Relaxed structures from a DFT study of the I2 stacking fault on (0001) in a random wurtzite Al0.917B0.083N alloy

They can include metastable forms and reference structures, such as a clean host or a free molecule. Learned potentials proposed many of the starting structures, and made any amorphous part.

The alloy (Al66B6N72), relaxed in r2SCAN:
144
Lattice="9.1895 -5.3056 0 0 10.6112 0 -1.5316 -0.8843 14.8118" pbc="T T T"
Al 7.604 -2.657 0.233
Al 6.094 5.273 0.235
Al 4.579 -2.66 0.274
Al 0.004 0.005 0.299
Al 6.089 0.048 0.28
Al 1.572 2.647 0.296
B 4.6 2.633 0.284
Al 7.616 2.669 0.305
Al 3.079 5.238 0.284
Al -0.012 5.311 0.292
Al 1.584 7.972 0.316
Al 3.111 0 0.352
N 4.599 2.615 1.982
N 6.134 0.015 2.132
N 6.093 5.346 2.13
N 7.588 -2.631 2.152
N 4.446 -2.546 2.228
N -0.009 0.001 2.186
N 1.529 2.611 2.178
N 7.687 2.654 2.188
N 0.006 5.329 2.18
N 3.059 5.294 2.168
N 1.708 8.056 2.238
N 3.086 -0.182 2.271
Al 3.089 3.503 2.716
Al 6.109 3.539 2.718
Al 7.636 -4.405 2.763
B 3.071 -1.767 2.786
Al 6.068 -1.698 2.812
Al 1.552 0.826 2.796
Al 4.628 0.848 2.783
Al 7.631 0.871 2.795
Al -0.012 3.536 2.77
Al 1.555 6.221 2.779
Al 4.555 6.243 2.764
Al 0.046 8.845 2.794
N 3.064 -1.777 4.433
N 7.643 -4.385 4.642
N 3.106 3.495 4.599
N 6.126 3.536 4.617
N 1.482 6.172 4.649
N 4.599 6.226 4.634
N 6.134 -1.544 4.729
N 4.793 0.805 4.711
N 7.488 0.782 4.682
N 1.561 0.868 4.668
N 0.005 3.548 4.656
N -0.034 8.808 4.673
Al 4.599 -2.586 5.192
Al 7.639 -2.598 5.245
Al -0.011 -0.006 5.241
Al 3.138 -0.034 5.177
Al 1.549 2.656 5.234
Al 3.055 5.294 5.192
Al 6.117 5.309 5.228
Al 1.553 7.957 5.194
B 6.197 0.04 5.267
Al 4.632 2.622 5.252
Al 7.612 2.574 5.262
Al -0.082 5.317 5.28
N 6.298 0.097 6.984
N 3.025 5.307 7.05
N 7.656 -2.662 7.113
N 4.603 -2.64 7.079
N -0.012 -0.031 7.119
N 3.103 -0.012 7.067
N 1.527 2.692 7.121
N 4.578 2.675 7.122
N 6.117 5.274 7.11
N 1.565 7.953 7.088
N 7.655 2.452 7.165
N -0.156 5.418 7.186
Al 6.146 -1.713 7.644
Al 4.666 0.889 7.634
Al 7.641 -4.435 7.712
Al 3.082 -1.766 7.709
Al 1.547 0.887 7.676
B 7.67 0.885 7.67
Al 6.142 3.491 7.715
Al -0.037 3.576 7.703
Al 3.059 3.591 7.742
Al 1.529 6.187 7.726
Al 4.55 6.172 7.685
Al 0.001 8.779 7.686
N 7.663 0.863 9.341
N 6.081 -1.788 9.546
N 4.596 0.916 9.524
N 7.607 -4.444 9.594
N 3.078 -1.769 9.58
N 1.548 0.92 9.562
N -0.012 3.53 9.565
N 6.133 3.548 9.582
N 1.717 6.09 9.641
N 4.411 6.084 9.582
N 0.035 8.812 9.563
N 3.071 3.754 9.652
Al 7.637 -2.654 10.147
Al 6.129 0.007 10.111
Al 7.663 2.626 10.1
Al 0.032 5.307 10.099
Al 4.557 -2.738 10.179
Al 0.004 0.001 10.163
Al 3.078 0.008 10.152
Al 1.55 2.714 10.166
Al 4.582 2.698 10.153
B 3.122 5.325 10.184
Al 6.027 5.31 10.192
Al 1.575 7.917 10.17
N 3.232 5.378 11.923
N 7.648 -2.643 12.016
N 3.079 -0.036 12.029
N 6.111 -0.004 12.016
N 4.6 2.648 12.016
N 1.546 2.675 12.037
N 7.645 2.669 11.996
N 0.004 5.326 11.987
N 1.532 7.952 12.031
N 4.591 -2.869 12.076
N -0.007 0.025 12.054
N 5.943 5.408 12.088
Al 7.603 -4.404 12.619
Al 3.082 -1.829 12.623
Al 6.095 -1.808 12.602
Al 4.568 0.903 12.647
Al 7.659 0.897 12.628
Al -0.009 3.548 12.605
Al 3.097 3.555 12.609
Al 6.099 3.576 12.608
Al 1.599 6.17 12.558
B 4.581 6.177 12.575
Al 0.006 8.847 12.619
Al 1.572 0.899 12.667
N 4.544 6.152 14.293
N 7.663 -4.41 14.504
N 3.067 -1.779 14.496
N 0.03 -1.742 14.512
N 6.094 -1.739 14.482
N 7.654 0.91 14.523
N 3.06 3.336 14.543
N -0.016 3.529 14.493
N 6.133 3.544 14.491
N 1.55 6.132 14.466
N 1.705 0.954 14.593
N 4.433 0.988 14.558

The alloy (Al66B6N72), relaxed in r2SCAN:
144
Lattice="9.1895 -5.3056 0 0 10.6112 0 0 1.7685 14.8105" pbc="T T T"
Al 7.588 -2.719 0.238
B 6.123 5.286 0.206
Al 4.625 7.882 0.231
Al 3.1 0.029 0.335
Al 6.09 0.021 0.348
Al 9.161 0.015 0.306
Al 1.52 2.663 0.294
Al 4.639 2.668 0.338
Al 7.625 2.703 0.273
Al 3.112 5.301 0.284
Al 9.143 5.318 0.306
Al 1.543 7.961 0.276
N 6.13 5.282 1.951
N 7.609 -2.641 2.138
N 7.668 2.669 2.127
N 4.601 7.942 2.131
N 9.136 0.031 2.204
N 1.514 2.654 2.184
N 3.066 5.263 2.168
N 1.552 7.976 2.169
N 0.029 10.604 2.189
N 3.234 0.105 2.252
N 5.968 0.12 2.27
N 4.616 2.481 2.264
Al 4.626 6.157 2.701
Al 7.638 6.177 2.722
Al 9.156 -1.762 2.767
Al 6.084 -1.721 2.764
Al 1.571 0.888 2.799
B 4.602 0.893 2.803
Al 7.603 0.964 2.831
Al 3.079 3.48 2.792
Al 6.159 3.511 2.767
Al 9.173 3.516 2.79
Al 1.538 6.192 2.785
Al 3.099 8.872 2.766
N 4.59 0.885 4.443
N 6.128 -1.733 4.634
N 9.172 -1.736 4.646
N 4.64 6.149 4.589
N 7.658 6.183 4.621
N 3.02 8.824 4.64
N 1.495 0.85 4.677
N 7.666 1.113 4.74
N 9.025 3.43 4.679
N 3.09 3.523 4.666
N 6.324 3.46 4.704
N 1.547 6.203 4.667
Al 7.646 -2.654 5.228
Al 3.083 -0.001 5.192
Al 6.127 0.068 5.189
Al 9.176 0.054 5.242
Al 1.521 2.647 5.245
Al 4.668 2.625 5.179
Al 3.087 5.309 5.237
Al 6.162 5.272 5.25
Al 4.587 7.944 5.193
B 7.731 2.69 5.268
Al 9.143 5.222 5.261
Al 1.457 7.971 5.283
N 7.83 2.749 6.986
N 4.556 7.959 7.05
N 7.647 -2.686 7.109
N 3.097 -0.006 7.088
N 6.134 0.011 7.075
N 1.522 2.621 7.125
N 4.635 2.641 7.071
N 0.002 5.296 7.111
N 3.062 5.343 7.124
N 6.108 5.325 7.121
N 9.187 5.102 7.163
N 1.378 8.071 7.189
Al 7.677 0.934 7.64
Al 6.198 3.54 7.635
Al 6.082 -1.785 7.683
Al 9.172 -1.781 7.707
Al 1.531 0.817 7.684
Al 4.615 0.885 7.711
Al 3.081 3.542 7.683
Al 7.673 6.14 7.711
Al 1.497 6.226 7.705
Al 4.593 6.243 7.744
B 0.014 8.846 7.671
Al 3.063 8.841 7.727
N 0.005 8.822 9.342
N 7.612 0.85 9.543
N 6.13 3.563 9.526
N 5.945 -1.872 9.579
N 9.136 -1.789 9.589
N 1.56 0.848 9.563
N 4.614 0.878 9.585
N 3.081 3.577 9.573
N 1.523 6.179 9.571
N 7.662 6.197 9.576
N 3.25 8.747 9.641
N 4.608 6.409 9.652
Al 1.528 2.65 10.147
Al 7.666 2.644 10.096
Al 9.186 5.28 10.111
Al 1.566 7.96 10.093
Al 7.559 -2.654 10.179
Al 6.091 -0.093 10.197
Al 3.105 -0.037 10.17
Al 9.17 -0.003 10.154
Al 4.611 2.655 10.153
Al 6.114 5.346 10.154
Al 3.091 5.377 10.181
B 4.659 7.985 10.182
N 4.767 8.044 11.9
N 3.056 0.006 12.032
N 9.186 0.009 12.029
N 4.606 2.612 12.031
N 7.658 2.615 11.987
N 1.505 2.672 12.027
N 6.128 5.287 12.017
N 9.149 5.332 12.02
N 1.536 7.984 11.976
N 7.471 -2.557 12.071
N 6.123 -0.239 12.114
N 3.104 5.354 12.064
Al 3.125 8.833 12.544
B 6.121 -1.835 12.569
Al 9.129 -1.758 12.612
Al 4.612 0.822 12.639
Al 7.628 0.83 12.633
Al 1.524 0.896 12.624
Al 6.132 3.521 12.61
Al 9.181 3.542 12.607
Al 3.074 3.551 12.623
Al 1.53 6.214 12.614
Al 7.591 6.246 12.638
Al 4.669 6.264 12.616
N 6.101 8.634 14.354
N 3.065 8.82 14.445
N 9.175 -1.764 14.494
N 1.526 0.912 14.525
N 4.601 0.853 14.517
N 7.615 0.871 14.527
N 6.129 3.533 14.491
N 3.086 3.575 14.513
N 9.17 3.567 14.485
N 1.535 6.211 14.505
N 7.493 6.295 14.54
N 4.772 6.275 14.552

The alloy (Al66B6N72), relaxed in r2SCAN:
144
Lattice="9.1895 -5.3056 0 0 10.6112 0 1.5316 -0.8843 14.8075" pbc="T T T"
Al 6.138 5.269 0.228
Al 7.587 -2.652 0.274
Al 4.639 -2.643 0.27
Al 3.063 0.01 0.297
Al 9.144 0.042 0.274
B 7.662 2.629 0.298
Al 1.501 2.668 0.304
Al 4.641 2.665 0.284
Al 9.157 5.249 0.307
Al 3.058 5.314 0.281
Al 1.496 7.962 0.29
Al 6.167 0.007 0.36
N 7.666 2.61 1.988
N 9.191 0.009 2.128
N 6.126 5.316 2.124
N 9.161 -5.29 2.185
N 4.773 -2.559 2.207
N 7.481 -2.544 2.221
N 3.054 0.004 2.186
N 4.598 2.623 2.17
N 1.48 2.682 2.204
N 3.075 5.328 2.172
N 1.567 7.948 2.178
N 6.146 -0.178 2.273
Al 6.159 3.519 2.699
Al 9.181 3.519 2.737
Al 7.618 -4.368 2.764
Al 3.113 -1.769 2.782
B 6.13 -1.769 2.78
Al 9.123 -1.701 2.813
Al 4.615 0.836 2.794
Al 7.689 0.845 2.785
Al 1.515 0.897 2.784
Al 3.066 3.545 2.786
Al 1.507 6.167 2.789
Al 4.621 6.226 2.763
N 6.122 -1.777 4.431
N 7.66 -4.383 4.634
N 6.173 3.505 4.588
N 9.195 3.526 4.629
N 4.55 6.174 4.637
N 9.192 -1.547 4.73
N 7.856 0.803 4.711
N 1.522 0.918 4.657
N 4.625 0.874 4.667
N 3.078 3.552 4.668
N 1.364 6.082 4.677
N 3.033 8.806 4.665
Al 4.617 -2.655 5.193
Al 7.657 -2.586 5.195
Al 3.058 -0.008 5.244
Al 6.199 -0.034 5.175
Al 1.516 2.709 5.243
Al 4.62 2.66 5.239
Al 6.118 5.297 5.196
Al 9.18 5.306 5.226
B 9.259 0.037 5.267
Al 7.693 2.62 5.251
Al 2.987 5.32 5.28
Al 1.491 7.874 5.262
N 9.362 0.095 6.982
N 4.631 -2.659 7.088
N 7.664 -2.642 7.08
N 3.054 -0.033 7.123
N 6.166 -0.013 7.065
N 1.533 2.644 7.112
N 4.593 2.691 7.129
N 7.638 2.673 7.12
N 6.087 5.308 7.053
N 9.177 5.272 7.106
N 2.91 5.421 7.183
N 1.531 7.756 7.164
Al 9.21 -1.717 7.64
Al 7.729 0.887 7.631
Al 6.146 -1.764 7.713
Al 1.511 0.87 7.706
Al 4.613 0.885 7.682
Al 9.204 3.489 7.71
Al 3.025 3.579 7.704
Al 6.125 3.592 7.748
B 1.548 6.191 7.669
Al 4.592 6.188 7.731
Al 7.615 6.171 7.689
Al 3.065 8.776 7.684
N 1.539 6.166 9.335
N 9.147 -1.797 9.539
N 7.664 0.912 9.521
N 6.146 -1.763 9.587
N 1.471 0.857 9.588
N 4.613 0.915 9.571
N 3.047 3.537 9.57
N 9.193 3.542 9.576
N 4.778 6.097 9.647
N 7.479 6.085 9.586
N 3.097 8.806 9.56
N 6.138 3.755 9.658
Al 3.055 -0.005 10.148
Al 9.199 -0.004 10.094
Al 1.51 2.643 10.148
Al 3.093 5.314 10.113
Al 1.533 7.927 10.093
Al 7.625 -2.738 10.18
Al 6.152 0.014 10.168
Al 4.61 2.718 10.158
Al 7.647 2.69 10.157
B 6.187 5.342 10.193
Al 9.089 5.295 10.203
Al 4.642 7.925 10.173
N 6.287 5.404 11.901
N 4.605 -2.634 12.035
N 3.028 0.013 12.029
N 9.195 -0.033 11.984
N 1.526 2.643 12.021
N 7.654 2.632 12.024
N 4.603 2.687 12.023
N 3.057 5.347 12.013
N 1.511 7.966 11.984
N 7.662 -2.871 12.078
N 6.164 -0.012 12.059
N 9.002 5.367 12.11
Al 6.162 -1.811 12.634
Al 9.166 -1.823 12.604
Al 1.461 0.883 12.633
Al 4.596 0.899 12.614
Al 9.158 3.517 12.648
Al 3.051 3.555 12.601
Al 6.155 3.6 12.556
Al 1.496 6.212 12.641
Al 4.661 6.198 12.567
B 7.656 6.173 12.583
Al 3.056 8.843 12.605
Al 7.705 0.885 12.664
N 7.638 6.15 14.274
N 10.673 -4.447 14.531
N 3.059 -1.765 14.494
N 9.176 -1.773 14.48
N 6.156 -1.735 14.515
N 4.603 0.905 14.504
N 10.555 0.985 14.549
N 6.116 3.546 14.455
N 3.033 3.568 14.486
N 4.597 6.205 14.483
N 7.834 0.956 14.591
N 9.186 3.325 14.56

The alloy (Al66B6N72), relaxed in r2SCAN:
144
Lattice="9.1895 -5.3056 0 0 10.6112 0 0 -1.7685 14.8081" pbc="T T T"
Al 7.595 6.167 0.216
Al 3.091 -1.807 0.296
Al 6.082 -1.813 0.258
Al 9.18 -1.779 0.272
Al 1.536 0.873 0.277
Al 4.622 0.929 0.289
Al 7.622 0.926 0.285
Al 3.129 3.546 0.258
Al 9.136 3.523 0.281
B 6.132 3.561 0.288
Al 1.529 6.18 0.273
Al 4.636 6.196 0.255
N 6.126 3.576 1.954
N 7.649 -4.385 2.129
N 3.089 3.573 2.144
N 3.221 -1.884 2.216
N 5.953 -1.891 2.194
N 9.167 -1.786 2.156
N 1.573 0.866 2.167
N 4.63 0.866 2.182
N 7.625 0.864 2.161
N 1.497 6.179 2.17
N 4.593 6.388 2.177
N 0.022 8.847 2.161
B 4.59 -2.666 2.736
Al 0.001 0.02 2.747
Al 4.63 2.664 2.702
Al 7.64 2.665 2.715
Al 6.106 5.352 2.695
Al 7.608 -2.625 2.795
Al 3.114 -0.054 2.772
Al 6.132 -0.077 2.803
Al 9.145 -0.025 2.783
Al 1.552 2.663 2.762
Al 3.07 5.358 2.752
Al 1.562 7.945 2.778
N 4.591 -2.663 4.419
N 9.18 -5.261 4.636
N 4.638 2.637 4.594
N 7.657 2.659 4.618
N 3.015 5.3 4.635
N 6.129 5.329 4.588
N 7.667 -2.444 4.722
N 6.317 -0.105 4.731
N 9.02 -0.1 4.68
N 3.1 -0.015 4.66
N 1.549 2.674 4.657
N 1.492 7.932 4.669
Al 6.127 -3.48 5.184
Al 4.662 -0.931 5.205
Al 6.159 1.735 5.243
Al 3.09 1.777 5.241
Al 4.584 4.424 5.199
Al 7.651 4.432 5.228
Al 3.08 7.08 5.201
Al 9.181 -3.478 5.252
Al 1.524 -0.883 5.25
B 7.723 -0.852 5.261
Al 9.14 1.691 5.269
Al 1.452 4.441 5.287
N 7.833 -0.792 6.989
N 6.132 -3.529 7.074
N 1.519 -0.913 7.131
N 4.628 -0.9 7.085
N 0.003 1.76 7.118
N 3.061 1.807 7.127
N 6.107 1.789 7.117
N 4.558 4.432 7.054
N 7.646 4.396 7.108
N 3.095 7.072 7.094
N 9.185 1.567 7.168
N 1.378 4.535 7.194
Al 7.678 -2.601 7.643
Al 6.2 0.002 7.629
Al 9.169 -5.316 7.717
Al 4.613 -2.653 7.718
Al 3.078 0.005 7.693
Al 7.672 2.609 7.709
Al 1.497 2.692 7.711
Al 4.592 2.711 7.74
B 0.01 5.305 7.674
Al 3.061 5.307 7.733
Al 6.084 5.289 7.695
Al 1.528 7.893 7.69
N 0.003 5.284 9.348
N 7.615 -2.679 9.545
N 6.131 0.029 9.519
N 9.131 -5.327 9.6
N 4.611 -2.651 9.59
N 3.079 0.038 9.582
N 1.522 2.643 9.576
N 7.664 2.665 9.573
N 4.604 2.877 9.647
N 3.249 5.212 9.645
N 5.948 5.204 9.591
N 1.56 7.92 9.568
Al 7.659 -0.885 10.109
Al 9.184 1.741 10.11
Al 6.113 1.814 10.136
Al 1.566 4.425 10.1
Al 6.093 -3.619 10.188
Al 9.169 -3.539 10.158
Al 1.525 -0.891 10.154
Al 4.618 -0.872 10.162
Al 3.092 1.841 10.181
B 4.657 4.45 10.19
Al 7.557 4.416 10.205
Al 3.106 7.037 10.175
N 4.764 4.51 11.914
N 9.185 -3.532 12.036
N 1.502 -0.881 12.034
N 4.623 -0.905 12.046
N 7.643 -0.908 12.012
N 6.123 1.76 11.984
N 9.15 1.779 12.016
N 1.539 4.442 11.985
N 3.062 7.078 12.037
N 6.126 -3.745 12.083
N 3.104 1.808 12.06
N 7.473 4.503 12.106
Al 9.128 -5.303 12.618
Al 4.613 -2.699 12.629
Al 7.627 -2.701 12.63
Al 3.069 0.004 12.62
Al 9.184 -0.005 12.618
Al 1.536 2.667 12.611
Al 4.675 2.708 12.616
Al 7.585 2.661 12.648
Al 3.132 5.294 12.555
B 6.12 5.304 12.594
Al 1.52 7.947 12.625
Al 6.13 0.041 12.65
N 6.099 5.303 14.259
N 3.083 5.261 14.45
N 9.166 -5.338 14.49
N 4.594 -2.624 14.497
N 7.617 -2.641 14.516
N 3.067 0.001 14.495
N 9.182 -0.013 14.488
N 1.551 2.641 14.488
N 4.781 2.594 14.548
N 1.517 7.927 14.514
N 6.124 0.212 14.555
N 7.486 2.555 14.551

The alloy (Al66B6N72), relaxed in r2SCAN:
144
Lattice="9.1895 -5.3056 0 0 10.6112 0 1.5316 0.8843 14.8101" pbc="T T T"
Al 4.643 6.164 0.214
Al 7.594 6.174 0.201
Al 6.113 -1.754 0.253
Al 9.196 -1.755 0.282
Al 1.526 0.877 0.274
Al 4.645 0.904 0.317
Al 7.599 0.907 0.33
Al 3.146 3.526 0.265
B 6.139 3.536 0.278
Al 9.107 3.52 0.283
Al 1.536 6.177 0.269
Al 3.037 8.824 0.26
N 6.147 3.527 1.971
N 4.62 6.231 2.105
N 7.64 6.248 2.102
N 9.201 -1.728 2.179
N 6.111 -1.591 2.191
N 4.76 0.774 2.227
N 7.476 0.786 2.237
N 1.561 0.891 2.162
N 3.113 3.528 2.156
N 9.146 3.53 2.161
N 1.505 6.182 2.156
N 3.019 8.826 2.16
Al 7.637 -2.583 2.746
Al 4.664 2.616 2.721
Al 3.081 5.322 2.749
Al 6.137 5.289 2.677
Al 9.18 5.326 2.746
Al 4.592 8.004 2.748
Al 3.1 -0.018 2.774
B 6.116 -0.006 2.754
Al 9.138 0.044 2.815
Al 7.634 2.608 2.771
Al 1.552 2.674 2.759
Al 1.476 7.941 2.783
N 6.121 -0.017 4.428
N 7.663 -2.619 4.627
N 4.647 2.644 4.621
N 1.535 2.694 4.646
N 3.078 5.326 4.647
N 6.156 5.264 4.575
N 9.198 5.313 4.641
N 4.543 7.94 4.632
N 3.031 -0.034 4.666
N 9.198 0.216 4.736
N 7.833 2.564 4.713
N 1.359 7.86 4.68
Al 9.19 -3.523 5.241
Al 4.613 -0.89 5.202
Al 7.658 -0.821 5.205
Al 6.194 1.723 5.194
Al 3.072 1.766 5.238
Al 4.615 4.423 5.235
Al 7.689 4.39 5.242
Al 6.115 7.062 5.192
B 9.256 1.802 5.258
Al 1.525 4.481 5.253
Al 2.98 7.09 5.285
Al 1.488 9.649 5.277
N 9.361 1.864 6.986
N 9.182 -3.561 7.117
N 4.628 -0.891 7.096
N 7.664 -0.872 7.089
N 3.06 1.739 7.123
N 6.158 1.753 7.076
N 1.537 4.415 7.119
N 7.637 4.444 7.117
N 4.59 4.456 7.122
N 6.088 7.077 7.051
N 2.909 7.187 7.191
N 1.532 9.525 7.173
Al 9.211 0.055 7.645
Al 7.729 2.656 7.625
Al 7.614 -2.671 7.694
Al 3.063 -0.065 7.692
Al 6.143 0.002 7.72
Al 1.518 2.642 7.715
Al 4.612 2.657 7.694
Al 3.031 5.345 7.712
Al 9.204 5.262 7.709
Al 6.121 5.36 7.741
B 1.544 7.959 7.675
Al 4.593 7.955 7.733
N 1.536 7.934 9.346
N 9.149 -0.026 9.546
N 7.662 2.679 9.513
N 7.478 -2.757 9.593
N 3.09 -0.037 9.57
N 6.141 0.002 9.591
N 1.477 2.63 9.599
N 4.613 2.689 9.58
N 3.058 5.296 9.576
N 9.196 5.317 9.574
N 6.135 5.527 9.649
N 4.78 7.863 9.649
Al 9.192 1.769 10.106
Al 7.645 4.462 10.132
Al 3.096 7.076 10.106
Al 1.524 9.695 10.109
Al 9.09 -3.542 10.206
Al 7.625 -0.966 10.185
Al 4.636 -0.922 10.176
Al 3.059 1.764 10.157
Al 6.151 1.78 10.164
Al 1.514 4.419 10.155
Al 4.624 4.489 10.183
B 6.189 7.101 10.191
N 6.297 7.161 11.922
N 4.587 -0.879 12.039
N 6.157 1.743 12.047
N 9.176 1.747 12.003
N 3.035 1.776 12.037
N 1.534 4.428 12.03
N 7.657 4.404 11.978
N 3.067 7.094 11.994
N 1.485 9.728 12.013
N 9.006 -3.453 12.112
N 7.66 -1.089 12.083
N 4.637 4.45 12.061
B 7.655 -2.643 12.598
Al 3.037 -0.009 12.612
Al 6.143 -0.05 12.63
Al 9.169 -0.042 12.617
Al 4.608 2.647 12.634
Al 1.473 2.663 12.622
Al 3.074 5.314 12.614
Al 6.208 5.347 12.607
Al 9.113 5.311 12.643
Al 1.517 7.947 12.634
Al 4.662 7.947 12.555
Al 7.665 2.686 12.652
N 7.633 -2.634 14.272
N 4.615 7.918 14.447
N 6.114 0.019 14.498
N 9.177 0.028 14.492
N 1.509 2.642 14.495
N 4.615 2.63 14.517
N 6.32 5.216 14.53
N 9.005 5.207 14.545
N 3.106 5.288 14.491
N 1.506 7.932 14.518
N 3.004 10.591 14.491
N 7.66 2.851 14.557

The alloy (Al66B6N72), relaxed in r2SCAN:
144
Lattice="9.1895 -5.3056 0 0 10.6112 0 -1.5316 0.8843 14.8101" pbc="T T T"
Al 6.127 -1.785 0.22
Al 4.645 6.17 0.217
Al 7.602 6.151 0.207
Al 3.052 -1.735 0.291
Al 1.547 0.853 0.316
Al 4.571 0.907 0.324
Al 7.625 0.916 0.283
Al 0.022 3.534 0.272
Al 3.139 3.529 0.275
B 6.109 3.529 0.288
Al 9.107 3.516 0.289
Al 1.55 6.201 0.262
N 6.095 3.515 1.955
N 7.672 -4.417 2.11
N 6.135 -1.757 2.136
N 1.55 6.229 2.15
N 4.608 6.24 2.11
N 3.043 -1.574 2.211
N 1.689 0.779 2.232
N 4.42 0.782 2.232
N 7.625 0.861 2.16
N 0.047 3.52 2.161
N 3.103 3.531 2.175
N -0.049 8.831 2.178
Al 4.575 -2.587 2.741
Al 7.67 -2.646 2.742
Al 7.587 2.634 2.736
Al 3.086 5.319 2.738
Al 6.129 5.289 2.691
Al 0.023 -0.009 2.766
B 3.052 -0.004 2.761
Al 6.073 0.018 2.801
Al 1.59 2.609 2.774
Al 4.619 2.6 2.764
Al 0.011 5.315 2.764
Al 1.523 8.012 2.767
N 3.059 -0.005 4.432
N 4.598 -2.616 4.623
N 7.654 -2.619 4.632
N 7.475 2.558 4.648
N 3.095 5.291 4.62
N 6.138 5.292 4.599
N 1.476 7.953 4.646
N 6.134 0.206 4.725
N 1.571 2.645 4.66
N 4.798 2.564 4.701
N 0.01 5.324 4.658
N -0.04 10.587 4.659
Al 1.545 -0.875 5.202
Al 4.594 -0.819 5.205
Al 3.139 1.733 5.192
Al -0.002 1.768 5.249
B 6.19 1.806 5.242
Al 4.63 4.392 5.24
Al 3.049 7.082 5.213
Al 6.122 7.074 5.22
Al 7.646 -0.832 5.251
Al 7.614 4.34 5.263
Al 1.55 4.432 5.252
Al -0.092 7.095 5.277
N 6.302 1.864 6.982
N 1.563 -0.883 7.095
N 4.602 -0.871 7.089
N 7.66 -0.894 7.118
N -0.01 1.739 7.129
N 3.103 1.758 7.075
N 4.577 4.444 7.115
N 1.526 4.461 7.135
N 6.116 7.043 7.102
N 3.024 7.087 7.065
N 7.656 4.218 7.163
N -0.159 7.19 7.186
Al 6.149 0.056 7.646
Al 4.671 2.657 7.628
Al 7.638 -2.666 7.713
Al 3.081 0.005 7.719
Al 1.549 2.658 7.69
B 7.669 2.652 7.669
Al -0.037 5.347 7.711
Al 6.142 5.26 7.708
Al 3.061 5.365 7.741
Al 4.555 7.942 7.696
Al 1.526 7.962 7.733
Al -0.004 10.546 7.69
N 7.663 2.63 9.347
N 4.599 2.68 9.515
N 7.599 -2.675 9.595
N 3.08 0.003 9.591
N 6.087 -0.025 9.55
N 1.548 2.689 9.577
N -0.009 5.3 9.576
N 6.132 5.317 9.572
N 1.718 7.866 9.648
N 4.418 7.855 9.595
N 0.027 10.572 9.566
N 3.074 5.529 9.65
Al -0.007 1.762 10.15
Al 6.128 1.77 10.109
Al 7.651 4.391 10.107
Al 4.582 4.462 10.137
Al 0.036 7.078 10.107
Al 4.562 -0.966 10.187
Al 7.642 -0.889 10.158
Al 3.086 1.781 10.163
Al 1.559 4.491 10.176
B 3.125 7.102 10.189
Al 6.029 7.068 10.209
Al 1.573 9.692 10.176
N 3.234 7.162 11.925
N 1.526 -0.872 12.038
N 7.667 -0.885 12.036
N 3.086 1.746 12.045
N 6.11 1.749 12.01
N -0.032 1.772 12.027
N 4.591 4.399 11.984
N 7.612 4.427 12.009
N 0.014 7.098 11.996
N 4.599 -1.091 12.085
N 1.571 4.454 12.052
N 5.948 7.152 12.114
Al 7.607 -2.653 12.633
Al 3.083 -0.045 12.628
Al 6.112 -0.046 12.614
Al 7.651 2.648 12.62
Al 1.531 2.652 12.621
Al 0.015 5.319 12.615
Al 3.14 5.347 12.606
Al 6.048 5.304 12.648
Al 1.605 7.961 12.566
B 4.596 7.956 12.598
Al -0.026 10.603 12.615
Al 4.589 2.681 12.663
N 4.581 7.957 14.261
N 7.651 -2.689 14.515
N 3.069 0.027 14.496
N 6.129 0.018 14.487
N 1.518 2.646 14.495
N 7.65 2.639 14.49
N 3.243 5.219 14.529
N 5.934 5.189 14.55
N 0.049 5.306 14.495
N 1.566 7.958 14.469
N -0.059 10.588 14.497
N 4.566 2.833 14.58
